Relaxed surfaces of VAl4 (C2/m)

Miller indices refer to the conventional cell with roughly a = 45.1 Å, b = 5.3 Å, c = 4.9 Å, beta = 89.7°. A slab's termination, or an adsorbate's site, needn't be the most stable one. Unless it was free, the lattice is the bulk crystal's, which may come from another functional.

A (60-1) slab (192 Al and 48 V atoms), relaxed in r2SCAN with the first 80 atoms held:
240
Lattice="10.6722 0 0 -2.6681 27.1854 0 0 0 25.0041" pbc="T T F"
Al 0 5.534 11.408
Al 2.668 5.454 11.429
Al 5.336 5.534 11.408
Al 8.004 5.454 11.429
Al 2.668 8.321 11.371
Al 8.004 8.321 11.371
V 0 8.413 11.359
V 5.336 8.413 11.359
Al 0 11.035 11.405
V 2.668 11.016 11.399
Al 5.336 11.035 11.405
V 8.004 11.016 11.399
V 0 13.672 11.446
Al 2.668 13.654 11.436
V 5.336 13.672 11.446
Al 8.004 13.654 11.436
Al 0 16.311 11.475
V 2.668 16.304 11.472
Al 5.336 16.311 11.475
V 8.004 16.304 11.472
Al 2.668 18.95 11.506
Al 8.004 18.95 11.506
V 0 18.958 11.51
V 5.336 18.958 11.51
Al 0 21.607 11.545
V 2.668 21.589 11.536
Al 5.336 21.607 11.545
V 8.004 21.589 11.536
Al 0 2.542 11.573
Al 5.336 2.542 11.573
Al 2.668 2.622 11.553
Al 8.004 2.622 11.553
V 0 24.245 11.583
Al 2.668 24.226 11.576
V 5.336 24.245 11.583
Al 8.004 24.226 11.576
V 2.668 26.848 11.622
V 8.004 26.848 11.622
Al 0 26.94 11.611
Al 5.336 26.94 11.611
Al 1.309 6.996 13.416
Al 4.027 6.996 13.416
Al 6.645 6.996 13.416
Al 9.364 6.996 13.416
Al 1.334 9.662 13.437
Al 4.002 9.662 13.437
Al 6.67 9.662 13.437
Al 9.338 9.662 13.437
Al 1.315 4.192 13.498
Al 4.021 4.192 13.498
Al 6.651 4.192 13.498
Al 9.357 4.192 13.498
Al 1.332 12.315 13.482
Al 4.004 12.315 13.482
Al 6.668 12.315 13.482
Al 9.34 12.315 13.482
Al -1.334 14.961 13.512
Al 1.334 14.961 13.512
Al 4.002 14.961 13.512
Al 6.67 14.961 13.512
Al -1.334 17.608 13.549
Al 1.334 17.608 13.549
Al 4.002 17.608 13.549
Al 6.67 17.608 13.549
Al 1.315 1.192 13.563
Al 4.021 1.192 13.563
Al 6.651 1.192 13.563
Al 9.357 1.192 13.563
Al -1.336 20.255 13.579
Al 1.336 20.255 13.579
Al 4 20.255 13.579
Al 6.672 20.255 13.579
Al -1.334 22.908 13.624
Al 1.334 22.908 13.624
Al 4.002 22.908 13.624
Al 6.67 22.908 13.624
Al -1.359 25.573 13.645
Al 1.359 25.573 13.645
Al 3.977 25.573 13.645
Al 6.695 25.573 13.645
Al 1.31 8.732 6.837
Al 4.015 8.722 6.842
Al 6.646 8.732 6.837
Al 9.351 8.722 6.842
Al 2.664 11.088 7.018
Al 8 11.088 7.018
Al 2.661 6.34 7.093
Al 7.997 6.34 7.093
Al -0.011 13.707 7.117
Al 5.325 13.707 7.117
Al 2.675 16.35 7.146
Al 8.011 16.35 7.146
Al 0.006 19.008 7.225
Al 5.342 19.008 7.225
Al 2.68 21.654 7.261
Al 8.016 21.654 7.261
Al -0.008 24.322 7.31
Al 5.328 24.322 7.31
Al -0.005 5.403 7.402
Al 5.332 5.403 7.402
V -0.007 11.035 7.372
V 5.329 11.035 7.372
V 2.653 13.708 7.39
V 7.989 13.708 7.39
V 0.007 16.356 7.422
V 5.343 16.356 7.422
Al 2.657 26.96 7.363
Al 7.993 26.96 7.363
Al 2.69 2.596 7.501
Al 8.026 2.596 7.501
V 2.695 18.999 7.455
V 8.031 18.999 7.455
V -0.011 21.658 7.49
V 5.325 21.658 7.49
V 2.681 24.31 7.525
V 8.017 24.31 7.525
V 0.027 2.446 7.647
V 5.363 2.446 7.647
V -0.031 27.024 7.59
V 5.305 27.024 7.59
Al 1.328 12.366 9.347
Al 3.99 12.362 9.331
Al 6.664 12.366 9.347
Al 9.326 12.362 9.331
Al 1.314 6.926 9.399
Al 4.018 6.917 9.4
Al 6.65 6.926 9.399
Al 9.354 6.917 9.4
Al 1.304 9.713 9.383
Al 4.028 9.706 9.387
Al 6.64 9.713 9.383
Al 9.364 9.706 9.387
Al -1.336 15.006 9.384
Al 1.333 15.009 9.371
Al 4 15.006 9.384
Al 6.669 15.009 9.371
Al -1.32 17.649 9.411
Al 4.016 17.649 9.411
Al 1.346 17.657 9.419
Al 6.682 17.657 9.419
Al 1.338 20.305 9.45
Al 6.674 20.305 9.45
Al 1.332 3.978 9.481
Al 4.024 3.958 9.473
Al 6.668 3.978 9.481
Al 9.361 3.958 9.473
Al -1.331 20.303 9.454
Al 4.005 20.303 9.454
Al -1.334 22.951 9.487
Al 1.334 22.957 9.483
Al 4.002 22.951 9.487
Al 6.67 22.957 9.483
Al -1.334 25.606 9.537
Al 1.327 25.611 9.536
Al 4.002 25.606 9.537
Al 6.663 25.611 9.536
Al 1.313 1.119 9.591
Al 4.017 1.103 9.587
Al 6.649 1.119 9.591
Al 9.353 1.103 9.587
Al 2.665 5.577 15.431
Al 8.002 5.577 15.431
Al 2.666 2.651 15.499
Al 8.002 2.651 15.499
Al -0.001 2.76 15.474
Al 5.335 2.76 15.474
V -0.003 5.706 15.495
V 5.333 5.706 15.495
Al -0.001 8.321 15.481
Al 5.335 8.321 15.481
V 2.667 8.357 15.53
V 8.004 8.357 15.53
Al 2.668 10.967 15.504
Al 8.004 10.967 15.504
Al 0 13.619 15.546
Al 5.336 13.619 15.546
V 0.001 10.988 15.565
V 5.337 10.988 15.565
V 2.668 13.617 15.593
V 8.004 13.617 15.593
V 0 16.258 15.623
Al 2.668 16.256 15.574
V 5.336 16.258 15.623
Al 8.005 16.256 15.574
Al 0 18.913 15.613
Al 5.336 18.913 15.613
Al -0.001 27.082 15.632
Al 5.335 27.082 15.632
V 2.668 18.886 15.653
V 8.004 18.886 15.653
V 0.001 21.533 15.707
V 5.337 21.533 15.707
Al 2.669 21.551 15.663
Al 8.005 21.551 15.663
V 2.668 24.131 15.715
V 8.004 24.131 15.715
Al 0 24.285 15.7
Al 5.336 24.285 15.7
Al 2.667 26.946 15.675
Al 8.004 26.946 15.675
Al 1.335 4.137 17.409
Al 3.996 4.137 17.408
Al 6.671 4.137 17.409
Al 9.332 4.137 17.408
Al 1.352 6.895 17.486
Al 3.982 6.895 17.485
Al 6.688 6.895 17.486
Al 9.318 6.895 17.485
Al 1.329 9.596 17.514
Al 4.005 9.596 17.514
Al 6.665 9.596 17.514
Al 9.341 9.596 17.514
Al 1.343 1.352 17.592
Al 3.991 1.35 17.59
Al 6.679 1.352 17.592
Al 9.327 1.35 17.59
Al 1.338 12.26 17.56
Al 3.999 12.26 17.56
Al 6.674 12.26 17.56
Al 9.335 12.26 17.56
Al -1.335 14.914 17.59
Al 1.335 14.914 17.592
Al 4.001 14.914 17.59
Al 6.671 14.914 17.592
Al -1.332 17.561 17.618
Al 1.333 17.561 17.619
Al 4.004 17.561 17.618
Al 6.669 17.561 17.619
Al -1.339 20.223 17.666
Al 1.34 20.223 17.666
Al 3.997 20.223 17.666
Al 6.676 20.223 17.666
Al -1.321 22.947 17.708
Al 1.321 22.946 17.707
Al 4.015 22.947 17.708
Al 6.657 22.946 17.707
Al -1.335 25.725 17.725
Al 1.337 25.724 17.726
Al 4.001 25.725 17.725
Al 6.673 25.724 17.726

A (11-1) slab (192 Al and 48 V atoms), relaxed in r2SCAN:
240
Lattice="14.4723 0 0 -1.7578 22.7812 0 0 0 24.727" pbc="T T F"
Al 0.289 5.604 7.258
Al 7.525 5.604 7.258
Al 3.384 1.041 7.353
Al 10.62 1.041 7.353
Al 1.853 3.378 7.354
Al 9.089 3.378 7.354
V 5.963 7.788 7.431
V 13.199 7.788 7.431
Al 0.849 14.668 7.421
Al 8.085 14.668 7.421
Al 3.003 21.41 7.438
Al 10.239 21.41 7.438
Al 4.212 10.179 7.494
Al 11.448 10.179 7.494
Al 2.427 12.467 7.504
Al 9.663 12.467 7.504
Al 4.622 19.145 7.547
Al 11.858 19.145 7.547
V -0.788 16.832 7.619
V 6.449 16.832 7.619
Al 4.878 5.466 8.036
Al 12.114 5.466 8.036
Al 6.449 3.244 8.14
Al 13.685 3.244 8.14
Al 3.299 7.781 8.135
Al 10.536 7.781 8.135
Al 0.781 0.933 8.19
Al 8.017 0.933 8.19
Al 5.451 14.435 8.23
Al 12.687 14.435 8.23
Al -0.131 12.243 8.33
Al 7.105 12.243 8.33
Al 3.807 16.767 8.341
Al 11.043 16.767 8.341
V 1.692 10.014 8.385
V 8.928 10.014 8.385
Al 0.516 21.302 8.358
Al 7.752 21.302 8.358
V 2.112 18.996 8.535
V 9.348 18.996 8.535
Al 5.407 0.863 9.07
Al 12.643 0.863 9.07
V 3.96 3.173 9.059
V 11.196 3.173 9.059
Al 2.311 5.412 9.11
Al 9.547 5.412 9.11
Al 0.734 7.621 9.063
Al 7.97 7.621 9.063
Al 6.249 9.904 9.146
Al 13.485 9.904 9.146
Al 5.144 21.348 9.139
Al 12.38 21.348 9.139
V 4.535 12.127 9.27
V 11.772 12.127 9.27
Al 2.847 14.396 9.293
Al 10.083 14.396 9.293
Al 1.224 16.601 9.26
Al 8.46 16.601 9.26
Al -0.499 18.927 9.284
Al 6.738 18.927 9.284
Al 2.823 0.753 10.028
Al 10.059 0.753 10.028
Al 1.292 3.1 10.014
Al 8.528 3.1 10.014
V -0.316 5.345 10.031
V 6.92 5.345 10.031
Al 5.239 7.552 10.045
Al 12.475 7.552 10.045
Al 3.615 9.804 10.122
Al 10.851 9.804 10.122
Al 1.884 12.075 10.168
Al 9.12 12.075 10.168
V 0.231 14.295 10.208
V 7.467 14.295 10.208
Al 5.782 16.537 10.224
Al 13.018 16.537 10.224
Al 4.149 18.83 10.244
Al 11.386 18.83 10.244
Al 2.541 21.147 10.159
Al 9.777 21.147 10.159
Al 5.901 3.001 10.889
Al 13.137 3.001 10.889
Al 4.276 5.254 10.885
Al 11.512 5.254 10.885
V 2.614 7.5 10.935
V 9.85 7.5 10.935
Al 0.207 0.694 10.951
Al 7.443 0.694 10.951
Al 0.939 9.735 11.01
Al 8.176 9.735 11.01
Al -0.727 11.98 11.034
Al 6.509 11.98 11.034
Al 4.839 14.217 11.05
Al 12.075 14.217 11.05
V 3.159 16.447 11.11
V 10.395 16.447 11.11
Al 1.472 18.714 11.145
Al 8.708 18.714 11.145
Al -0.093 21.051 11.084
Al 7.143 21.051 11.084
Al 4.801 0.562 11.835
Al 12.037 0.562 11.835
Al 3.255 2.941 11.778
Al 10.491 2.941 11.778
Al 1.638 5.204 11.817
Al 8.874 5.204 11.817
Al -0.032 7.429 11.837
Al 7.204 7.429 11.837
V 5.546 9.666 11.872
V 12.783 9.666 11.872
Al 3.853 11.909 11.937
Al 11.089 11.909 11.937
Al 4.587 20.966 11.944
Al 11.823 20.966 11.944
Al 2.188 14.149 11.992
Al 9.424 14.149 11.992
Al 0.517 16.387 12.01
Al 7.753 16.387 12.01
V -1.148 18.611 12.063
V 6.088 18.611 12.063
V 0.658 2.885 12.664
V 7.894 2.885 12.664
Al 6.229 5.108 12.717
Al 13.465 5.108 12.717
Al 4.558 7.347 12.735
Al 11.794 7.347 12.735
Al 2.159 0.53 12.783
Al 9.395 0.53 12.783
Al 2.893 9.587 12.79
Al 10.129 9.587 12.79
V 1.2 11.83 12.855
V 8.436 11.83 12.855
Al -0.458 14.067 12.89
Al 6.778 14.067 12.89
Al 5.108 16.292 12.91
Al 12.345 16.292 12.91
Al 3.491 18.555 12.949
Al 10.727 18.555 12.949
Al 1.945 20.933 12.892
Al 9.181 20.933 12.892
Al 6.839 0.445 13.643
Al 14.075 0.445 13.643
Al 5.274 2.782 13.582
Al 12.51 2.782 13.582
V 3.587 5.048 13.617
V 10.823 5.048 13.617
Al 1.907 7.279 13.677
Al 9.143 7.279 13.677
Al 0.237 9.516 13.693
Al 7.473 9.516 13.693
Al 5.807 11.76 13.717
Al 13.043 11.76 13.717
V 4.132 13.996 13.792
V 11.369 13.996 13.792
Al 2.47 16.242 13.842
Al 9.706 16.242 13.842
Al 0.845 18.495 13.838
Al 8.081 18.495 13.838
Al -0.697 20.802 13.776
Al 6.539 20.802 13.776
Al 2.597 2.666 14.483
Al 9.833 2.666 14.483
Al 0.964 4.959 14.503
Al 8.2 4.959 14.503
V 6.515 7.201 14.519
V 13.751 7.201 14.519
Al 4.205 0.349 14.568
Al 11.441 0.349 14.568
Al 4.862 9.421 14.559
Al 12.098 9.421 14.559
Al 3.131 11.692 14.605
Al 10.368 11.692 14.605
Al 1.507 13.944 14.682
Al 8.743 13.944 14.682
V -0.174 16.151 14.696
V 7.062 16.151 14.696
Al 5.454 18.396 14.713
Al 12.69 18.396 14.713
Al 3.923 20.743 14.699
Al 11.159 20.743 14.699
Al 0.008 2.569 15.443
Al 7.245 2.569 15.443
Al 3.899 7.099 15.434
Al 11.135 7.099 15.434
Al 5.522 4.894 15.467
Al 12.758 4.894 15.467
V 2.211 9.369 15.457
V 9.447 9.369 15.457
Al 1.602 0.147 15.588
Al 8.838 0.147 15.588
Al 0.497 11.592 15.581
Al 7.733 11.592 15.581
Al 4.435 16.084 15.617
Al 11.671 16.084 15.617
Al 6.012 13.875 15.664
Al 13.248 13.875 15.664
V 2.786 18.322 15.668
V 10.022 18.322 15.668
Al 1.339 20.633 15.657
Al 8.575 20.633 15.657
V 4.634 2.5 16.192
V 11.87 2.5 16.192
V 5.054 11.482 16.342
V 12.29 11.482 16.342
Al 6.23 0.194 16.369
Al 13.466 0.194 16.369
Al 2.939 4.729 16.386
Al 10.176 4.729 16.386
Al -0.359 9.253 16.397
Al 6.877 9.253 16.397
Al 1.295 7.061 16.497
Al 8.531 7.061 16.497
Al -1.271 20.563 16.537
Al 5.965 20.563 16.537
Al 3.447 13.715 16.592
Al 10.683 13.715 16.592
Al 0.297 18.251 16.587
Al 7.533 18.251 16.587
Al 1.868 16.03 16.691
Al 9.104 16.03 16.691
V 0.297 4.664 17.108
V 7.534 4.664 17.108
Al 2.124 2.35 17.18
Al 9.36 2.35 17.18
Al 4.319 9.029 17.223
Al 11.555 9.029 17.223
Al 2.534 11.317 17.233
Al 9.77 11.317 17.233
Al 3.743 0.086 17.289
Al 10.979 0.086 17.289
Al 5.897 6.828 17.306
Al 13.133 6.828 17.306
V 0.783 13.708 17.296
V 8.019 13.708 17.296
Al 4.893 18.118 17.373
Al 12.13 18.118 17.373
Al 3.362 20.455 17.374
Al 10.598 20.455 17.374
Al -0.78 15.892 17.469
Al 6.457 15.892 17.469

A (40-1) slab (192 Al and 48 V atoms), relaxed in r2SCAN:
240
Lattice="10.6722 0 0 -2.6681 24.8309 0 0 0 27.5596" pbc="T T F"
Al 1.346 12.373 7.254
Al 3.99 12.374 7.255
Al 6.683 12.373 7.254
Al 9.326 12.374 7.255
Al 0.004 24.373 7.319
Al 5.34 24.373 7.319
Al 2.673 24.365 7.379
Al 8.009 24.365 7.379
Al 1.334 9.624 7.754
Al 4.004 9.624 7.755
Al 6.67 9.624 7.754
Al 9.34 9.624 7.755
Al 0.037 21.626 7.829
Al 5.374 21.626 7.829
V 2.71 21.568 8.007
V 8.046 21.568 8.007
Al 1.334 6.929 8.108
Al 4.01 6.928 8.109
Al 6.67 6.929 8.108
Al 9.346 6.928 8.109
Al 2.663 18.928 8.166
Al 7.999 18.928 8.166
Al 1.362 4.179 8.443
Al 3.988 4.177 8.443
Al 6.698 4.179 8.443
Al 9.324 4.177 8.443
V -0.031 19.001 8.418
V 5.305 19.001 8.418
Al -0.009 16.318 8.553
Al 5.327 16.318 8.553
V 2.673 16.413 8.806
V 8.009 16.413 8.806
Al 1.343 1.404 8.984
Al 4.009 1.4 8.986
Al 6.679 1.404 8.984
Al 9.345 1.4 8.986
Al 2.669 13.819 9.069
Al 8.005 13.819 9.069
V 0 13.75 9.172
V 5.336 13.75 9.172
V 2.668 11.138 9.524
V 8.004 11.138 9.524
Al 0 11.193 9.505
Al 5.336 11.193 9.505
Al -1.33 23.38 9.61
Al 1.368 23.355 9.6
Al 4.007 23.38 9.61
Al 6.704 23.355 9.6
V 0.002 8.525 9.882
Al 2.67 8.532 9.923
V 5.338 8.525 9.882
Al 8.006 8.532 9.923
V 2.673 5.889 10.223
V 8.009 5.889 10.223
Al -1.347 20.632 10.16
Al 1.354 20.616 10.152
Al 3.989 20.632 10.16
Al 6.691 20.616 10.152
Al 0.005 5.879 10.264
Al 5.341 5.879 10.264
V 0.007 3.294 10.597
V 5.343 3.294 10.597
Al -1.338 17.983 10.583
Al 1.318 17.992 10.58
Al 3.998 17.983 10.583
Al 6.654 17.992 10.58
Al 2.676 3.17 10.68
Al 8.012 3.17 10.68
Al -1.322 15.374 10.967
Al 1.324 15.381 10.958
Al 4.014 15.374 10.967
Al 6.66 15.381 10.958
Al 2.678 0.365 11.24
Al 8.014 0.365 11.24
Al 0.008 0.474 11.195
Al 5.344 0.474 11.195
Al -1.334 12.766 11.359
Al 1.333 12.769 11.359
Al 4.002 12.766 11.359
Al 6.669 12.769 11.359
Al 1.337 10.142 11.75
Al 4 10.141 11.751
Al 6.674 10.142 11.75
Al 9.336 10.141 11.751
Al 0.016 22.47 11.845
Al 5.352 22.47 11.845
Al 2.681 22.375 11.887
Al 8.017 22.375 11.887
Al 1.335 7.504 12.129
Al 4.006 7.503 12.128
Al 6.671 7.504 12.129
Al 9.342 7.503 12.128
V 2.674 19.565 12.423
V 8.01 19.565 12.423
Al 0.001 19.653 12.392
Al 5.337 19.653 12.392
Al 1.338 4.863 12.488
Al 4.012 4.863 12.49
Al 6.674 4.863 12.488
Al 9.348 4.863 12.49
V -0.011 16.981 12.842
Al 2.66 16.962 12.808
V 5.326 16.981 12.842
Al 7.996 16.962 12.808
Al 1.321 2.229 12.902
Al 4.028 2.229 12.904
Al 6.657 2.229 12.902
Al 9.364 2.229 12.904
Al -0.002 14.375 13.204
V 2.665 14.355 13.229
Al 5.334 14.375 13.204
V 8.001 14.355 13.229
Al -1.35 24.302 13.488
Al 1.348 24.304 13.487
Al 3.986 24.302 13.488
Al 6.685 24.304 13.487
V -0.001 11.742 13.598
Al 2.667 11.743 13.586
V 5.335 11.742 13.598
Al 8.003 11.743 13.586
Al 0.001 9.118 13.974
V 2.669 9.118 13.962
Al 5.337 9.118 13.974
V 8.005 9.118 13.962
Al -1.348 21.387 14.073
Al 1.35 21.389 14.072
Al 3.988 21.387 14.073
Al 6.686 21.389 14.072
V 0.003 6.506 14.331
V 5.339 6.506 14.331
Al 2.67 6.486 14.355
Al 8.006 6.486 14.355
V 2.679 3.879 14.718
V 8.015 3.879 14.718
Al -1.36 18.631 14.655
Al 1.347 18.632 14.657
Al 3.976 18.631 14.655
Al 6.683 18.632 14.657
Al 0.008 3.899 14.751
Al 5.344 3.899 14.751
V -0.006 1.296 15.136
V 5.33 1.296 15.136
Al -1.344 15.998 15.07
Al 1.33 15.998 15.071
Al 3.992 15.998 15.07
Al 6.666 15.998 15.071
Al 2.667 1.208 15.168
Al 8.003 1.208 15.168
Al -1.338 13.358 15.431
Al 1.333 13.357 15.43
Al 3.998 13.358 15.431
Al 6.669 13.357 15.43
Al -0.016 23.221 15.715
Al 5.32 23.221 15.715
Al 2.655 23.317 15.672
Al 7.992 23.317 15.672
Al 1.331 10.719 15.809
Al 4.005 10.72 15.808
Al 6.667 10.719 15.809
Al 9.341 10.72 15.808
Al 1.335 8.091 16.2
Al 4.002 8.095 16.2
Al 6.671 8.091 16.2
Al 9.338 8.095 16.2
Al -0.01 20.495 16.32
Al 5.326 20.495 16.32
Al 2.661 20.386 16.365
Al 7.997 20.386 16.365
Al 1.344 5.479 16.601
Al 3.991 5.487 16.593
Al 6.68 5.479 16.601
Al 9.327 5.487 16.593
Al -0.008 17.69 16.879
Al 5.329 17.69 16.879
Al 1.35 2.868 16.98
Al 4.006 2.878 16.977
Al 6.687 2.868 16.98
Al 9.343 2.878 16.977
V 2.661 17.566 16.963
V 7.997 17.566 16.963
V -0.005 14.971 17.336
Al 2.663 14.981 17.296
V 5.331 14.971 17.336
Al 7.999 14.981 17.296
Al 1.314 0.245 17.408
Al 4.015 0.229 17.4
Al 6.65 0.245 17.408
Al 9.351 0.229 17.4
Al -0.002 12.329 17.636
Al 5.334 12.329 17.636
V 2.666 12.336 17.678
V 8.002 12.336 17.678
Al 1.33 22.312 17.95
Al 6.666 22.312 17.95
V 0 9.722 18.035
V 5.336 9.722 18.035
Al -1.368 22.337 17.959
Al 3.969 22.337 17.959
Al 2.668 9.667 18.055
Al 8.004 9.667 18.055
V 2.668 7.111 18.387
V 8.004 7.111 18.387
Al -0.001 7.042 18.49
Al 5.335 7.042 18.49
Al -1.341 19.461 18.574
Al 1.325 19.457 18.576
Al 3.995 19.461 18.574
Al 6.661 19.457 18.576
V -0.005 4.448 18.753
V 5.331 4.448 18.753
Al 2.677 4.543 19.006
Al 8.013 4.543 19.006
V 2.699 1.859 19.141
V 8.035 1.859 19.141
Al -1.32 16.684 19.117
Al 1.307 16.681 19.116
Al 4.016 16.684 19.117
Al 6.643 16.681 19.116
Al 0.005 1.933 19.393
Al 5.341 1.933 19.393
Al -1.342 13.933 19.451
Al 1.334 13.932 19.452
Al 3.994 13.933 19.451
Al 6.67 13.932 19.452
V 2.626 24.123 19.553
V 7.962 24.123 19.553
Al -0.037 24.066 19.73
Al 5.299 24.066 19.73
Al 1.334 11.236 19.805
Al 4.001 11.237 19.805
Al 6.67 11.236 19.805
Al 9.337 11.237 19.805
Al -0.004 21.319 20.24
Al 2.663 21.326 20.181
Al 5.332 21.319 20.24
Al 7.999 21.326 20.181
Al 1.322 8.488 20.306
Al 4.014 8.487 20.305
Al 6.658 8.488 20.306
Al 9.35 8.487 20.305

A (201) slab (192 Al and 48 V atoms), relaxed in r2SCAN:
240
Lattice="10.6722 0 0 -2.6681 23.1475 0 0 0 30.3722" pbc="T T F"
Al 1.336 5.017 7.316
Al 6.673 5.017 7.316
Al 4.003 4.96 7.37
Al 9.339 4.96 7.37
Al 0.016 7.409 7.75
Al 5.352 7.409 7.75
V 2.676 7.22 8.034
V 8.012 7.22 8.034
Al 3.976 9.694 8.348
Al 9.313 9.694 8.348
Al 1.369 9.69 8.353
Al 6.705 9.69 8.353
Al -0.004 12.089 8.767
Al 5.332 12.089 8.767
Al 0.006 0.433 9.027
Al 5.342 0.433 9.027
Al 2.672 0.48 8.957
Al 8.008 0.48 8.957
V 2.661 11.942 9.048
V 7.998 11.942 9.048
Al 1.327 2.929 9.279
Al 4.001 2.914 9.301
Al 6.663 2.929 9.279
Al 9.337 2.914 9.301
Al -1.369 14.416 9.413
Al 1.364 14.442 9.384
Al 3.967 14.416 9.413
Al 6.7 14.442 9.384
V -0.015 5.389 9.708
V 5.321 5.389 9.708
Al 2.654 5.316 9.801
Al 7.99 5.316 9.801
Al 0.017 16.844 9.796
Al 5.353 16.844 9.796
V 2.674 16.727 10.09
V 8.01 16.727 10.09
Al 1.325 7.776 10.283
Al 4.008 7.777 10.283
Al 6.661 7.776 10.283
Al 9.344 7.777 10.283
Al -1.364 19.185 10.409
Al 1.372 19.182 10.414
Al 3.972 19.185 10.409
Al 6.708 19.182 10.414
Al 2.669 10.103 10.847
Al 8.005 10.103 10.847
V 0.003 10.16 10.814
V 5.339 10.16 10.814
Al -0.004 21.528 10.82
Al 5.332 21.528 10.82
V 2.665 21.534 11.078
V 8.001 21.534 11.078
Al -1.322 12.526 11.327
Al 1.312 12.534 11.318
Al 4.014 12.526 11.327
Al 6.648 12.534 11.318
Al 4.015 0.849 11.411
Al 9.351 0.849 11.411
Al 1.323 0.853 11.408
Al 6.659 0.853 11.408
Al 2.667 3.349 11.74
Al 8.003 3.349 11.74
Al -0.002 3.374 11.696
Al 5.334 3.374 11.696
V -0.007 14.909 11.852
Al 2.663 14.857 11.864
V 5.329 14.909 11.852
Al 7.999 14.857 11.864
Al 1.308 5.867 12.157
Al 4.012 5.869 12.164
Al 6.644 5.867 12.157
Al 9.348 5.869 12.164
Al -1.319 17.294 12.354
Al 1.319 17.296 12.355
Al 4.017 17.294 12.354
Al 6.656 17.296 12.355
V 2.668 8.245 12.712
V 8.004 8.245 12.712
Al -0.003 8.285 12.664
Al 5.334 8.285 12.664
Al 2.671 19.627 12.888
Al 8.007 19.627 12.888
V 0.003 19.684 12.887
V 5.339 19.684 12.887
Al 1.333 10.655 13.217
Al 3.999 10.652 13.22
Al 6.669 10.655 13.217
Al 9.335 10.652 13.22
Al -1.347 22.067 13.389
Al 1.351 22.069 13.39
Al 3.989 22.067 13.389
Al 6.687 22.069 13.39
Al -0.004 13.031 13.718
Al 5.332 13.031 13.718
Al 2.669 1.434 13.767
Al 8.005 1.434 13.767
V 2.661 13.018 13.756
V 7.997 13.018 13.756
Al 0.001 1.388 13.857
Al 5.337 1.388 13.857
Al 1.316 3.922 14.146
Al 4.015 3.92 14.143
Al 6.652 3.922 14.146
Al 9.351 3.92 14.143
Al 1.339 15.418 14.249
Al 6.675 15.418 14.249
Al -1.34 15.417 14.251
Al 3.996 15.417 14.251
V -0.005 6.392 14.502
V 5.331 6.392 14.502
Al 2.663 6.332 14.585
Al 7.999 6.332 14.585
Al 0.001 17.807 14.743
Al 5.337 17.807 14.743
V 2.67 17.787 14.782
V 8.006 17.787 14.782
Al 1.331 8.76 15.083
Al 4.002 8.759 15.084
Al 6.667 8.76 15.083
Al 9.338 8.759 15.084
Al -1.334 20.187 15.289
Al 1.337 20.186 15.289
Al 4.003 20.187 15.289
Al 6.674 20.186 15.289
Al 2.667 11.139 15.629
Al 8.003 11.139 15.629
V -0.002 11.159 15.59
V 5.334 11.159 15.59
Al 0.005 22.614 15.787
Al 5.341 22.614 15.787
V 2.673 22.554 15.87
V 8.009 22.554 15.87
Al -1.328 13.529 16.121
Al 1.329 13.528 16.123
Al 4.008 13.529 16.121
Al 6.666 13.528 16.123
Al 1.321 1.878 16.229
Al 4.02 1.876 16.227
Al 6.657 1.878 16.229
Al 9.357 1.876 16.227
Al -0.001 4.411 16.515
Al 5.335 4.411 16.515
Al 2.667 4.365 16.605
Al 8.003 4.365 16.605
V 0.007 15.928 16.616
V 5.343 15.928 16.616
Al 2.672 15.915 16.654
Al 8.009 15.915 16.654
Al 1.317 6.877 16.982
Al 4.015 6.879 16.983
Al 6.653 6.877 16.982
Al 9.351 6.879 16.983
Al -1.331 18.294 17.152
Al 1.335 18.291 17.155
Al 4.005 18.294 17.152
Al 6.671 18.291 17.155
Al -0.003 9.319 17.484
V 2.666 9.262 17.485
Al 5.333 9.319 17.484
V 8.002 9.262 17.485
V 0 20.701 17.66
Al 2.671 20.661 17.708
V 5.336 20.701 17.66
Al 8.007 20.661 17.708
Al 1.349 11.65 18.018
Al 3.987 11.652 18.018
Al 6.685 11.65 18.018
Al 9.323 11.652 18.018
Al -1.344 23.077 18.208
Al 1.36 23.079 18.216
Al 3.992 23.077 18.208
Al 6.697 23.079 18.216
V 2.675 14.037 18.52
V 8.011 14.037 18.52
Al 0.005 14.089 18.508
Al 5.341 14.089 18.508
Al 2.669 2.449 18.632
Al 8.005 2.449 18.632
Al 0.002 2.424 18.676
Al 5.338 2.424 18.676
Al 1.321 4.949 18.961
Al 4.013 4.946 18.964
Al 6.658 4.949 18.961
Al 9.349 4.946 18.964
Al -1.346 16.42 19.045
Al 3.99 16.42 19.045
Al 1.356 16.412 19.054
Al 6.692 16.412 19.054
V 0.003 7.412 19.295
V 5.339 7.412 19.295
Al -0.001 18.843 19.525
Al 5.335 18.843 19.525
Al 2.672 7.418 19.553
Al 8.008 7.418 19.553
V 2.665 18.786 19.559
V 8.001 18.786 19.559
Al 1.296 9.764 19.958
Al 4.032 9.761 19.963
Al 6.632 9.764 19.958
Al 9.368 9.761 19.963
Al -1.34 21.169 20.089
Al 1.343 21.17 20.089
Al 3.996 21.169 20.089
Al 6.679 21.17 20.089
V -0.006 12.219 20.282
V 5.33 12.219 20.282
Al 2.682 0.483 20.571
Al 8.018 0.483 20.571
Al 2.651 12.102 20.576
Al 7.987 12.102 20.576
V 0.015 0.41 20.664
V 5.351 0.41 20.664
Al -1.299 14.53 20.959
Al 1.305 14.504 20.989
Al 4.037 14.53 20.959
Al 6.641 14.504 20.989
Al 1.335 2.885 21.071
Al 4.009 2.87 21.093
Al 6.671 2.885 21.071
Al 9.345 2.87 21.093
Al -0.006 5.366 21.345
Al 5.33 5.366 21.345
V 0.007 17.004 21.324
V 5.343 17.004 21.324
Al 2.664 5.319 21.415
Al 8 5.319 21.415
Al 2.672 16.857 21.605
Al 8.008 16.857 21.605
Al -1.308 19.252 22.024
Al 1.299 19.256 22.02
Al 4.028 19.252 22.024
Al 6.635 19.256 22.02
V -0.008 21.726 22.338
V 5.328 21.726 22.338
Al 2.653 21.538 22.622
Al 7.989 21.538 22.622
Al 1.333 0.839 23.002
Al 6.669 0.839 23.002
Al 4 0.781 23.057
Al 9.336 0.781 23.057
